Relaxed structures: In0.9375Ga0.0625As/In0.3125Al0.5Ga0.1875As0.625Sb0.375 on In0.75Al0.25As(001)

Each layer is strained to the substrate's lattice, and an alloy is one quasirandom cell.

Bulk In0.3125Al0.5Ga0.1875As0.625Sb0.375, strained in its (001) plane (8 Al, 10 As, 3 Ga, 5 In and 6 Sb atoms), relaxed in r2SCAN+rVV10:
32
Lattice="8.4584 0 0 0 8.4584 0 0 0 11.8915" pbc="T T T"
Ga 4.14 0.051 0.593
In 4.193 4.195 0.691
In 0.109 0.054 0.798
Al 0.016 4.161 0.92
As 2.293 0.11 2.237
Sb 6.197 0.079 2.225
As 6.359 4.124 2.243
As 2.083 4.119 2.252
Al 2.245 2.13 3.672
In 2.214 6.334 3.674
Ga 6.222 2.188 3.788
In 6.232 6.249 3.792
Sb 0.043 2.134 5.184
As 4.179 2.167 5.213
Sb 0.033 6.318 5.382
As 4.179 6.31 5.393
Ga 4.145 0.044 6.599
Al 4.192 4.198 6.691
Al 0.144 0.051 6.794
Al 0.03 4.168 6.895
Sb 6.309 0.092 8.095
As 6.266 4.126 8.088
As 2.193 0.016 8.179
As 2.195 4.216 8.177
Al 2.226 2.131 9.536
Al 2.223 6.33 9.546
Al 6.203 2.213 9.629
In 6.237 6.258 9.649
As 4.183 2.062 11.021
Sb 0.012 2.237 11.009
As 4.091 6.417 11.142
Sb 0.114 6.218 11.161

A superlattice of the two layers (10 Al, 39 As, 6 Ga, 32 In and 9 Sb atoms), relaxed in r2SCAN:
96
Lattice="8.4584 0 0 0 8.4584 0 0 0 36.275" pbc="T T T"
In 4.229 0.054 0.697
In 4.199 4.184 0.767
In 8.447 0.072 0.9
In 0.023 4.156 0.879
As 2.163 0.048 2.346
As 6.282 0.033 2.341
As 6.31 4.2 2.331
As 2.143 4.185 2.394
In 6.32 6.342 3.845
In 6.313 2.119 3.916
In 2.129 6.358 3.857
In 2.137 2.103 3.977
As 4.229 6.345 5.417
As 8.449 6.349 5.376
As 4.253 2.113 5.515
As 8.427 2.112 5.461
In 4.25 4.265 7
In 8.428 4.262 6.968
In 4.253 8.422 7.003
In 8.427 8.427 6.973
As 2.104 4.232 8.484
As 2.102 8.454 8.484
As 6.345 4.332 8.578
As 6.348 8.354 8.579
In 2.11 2.114 10.018
In 6.341 2.112 10.013
In 2.109 6.342 10.017
Ga 6.343 6.345 10.014
As 8.352 6.336 11.444
As 4.329 6.354 11.447
As 8.451 2.119 11.55
As 4.229 2.1 11.556
In 4.261 4.26 13.027
In 8.436 8.423 13.025
In 8.418 4.26 13.05
In 4.247 8.421 13.076
As 2.122 4.269 14.529
As 6.328 4.247 14.627
As 2.084 8.414 14.576
As 6.37 8.433 14.618
In 2.095 2.136 16.042
In 6.356 2.105 16.127
In 2.09 6.316 16.155
In 6.361 6.347 16.198
As 4.197 2.029 17.597
As 0.025 2.23 17.654
As 4.208 6.432 17.698
As 0.013 6.217 17.768
Ga 4.149 0.04 19.033
In 0.098 0.036 19.106
In 4.243 4.193 19.093
Al 0.001 4.176 19.167
As 2.055 4.129 20.541
As 2.255 0.092 20.59
Sb 6.229 0.087 20.604
As 6.413 4.118 20.599
Al 2.226 2.144 21.979
In 2.191 6.314 22.007
Ga 6.251 2.198 22.143
In 6.259 6.243 22.134
Sb 0.06 2.141 23.53
As 4.173 2.174 23.514
Sb 0.039 6.315 23.738
As 4.18 6.306 23.698
Ga 4.144 0.044 24.9
Al 4.194 4.199 24.997
Al 0.153 0.056 25.122
Al 0.036 4.167 25.232
Sb 6.307 0.097 26.4
As 6.264 4.127 26.395
As 2.203 0.016 26.488
As 2.204 4.217 26.487
Al 2.232 2.132 27.832
Al 2.228 6.33 27.84
Al 6.202 2.217 27.929
In 6.24 6.259 27.949
As 4.182 2.068 29.311
Sb 0.018 2.24 29.295
As 4.089 6.414 29.43
Sb 0.123 6.217 29.451
Ga 4.142 0.053 30.752
In 4.177 4.197 30.871
In 0.116 0.057 30.969
Al 0.033 4.16 31.097
As 2.304 0.121 32.396
Sb 6.195 0.073 32.373
As 6.361 4.13 32.382
As 2.083 4.122 32.46
Al 2.252 2.112 33.862
Ga 6.22 2.196 33.907
In 6.237 6.242 33.936
In 2.218 6.367 33.851
Sb 0.008 2.102 35.298
As 4.219 2.158 35.351
As 4.2 6.316 35.541
Sb 0.022 6.353 35.518
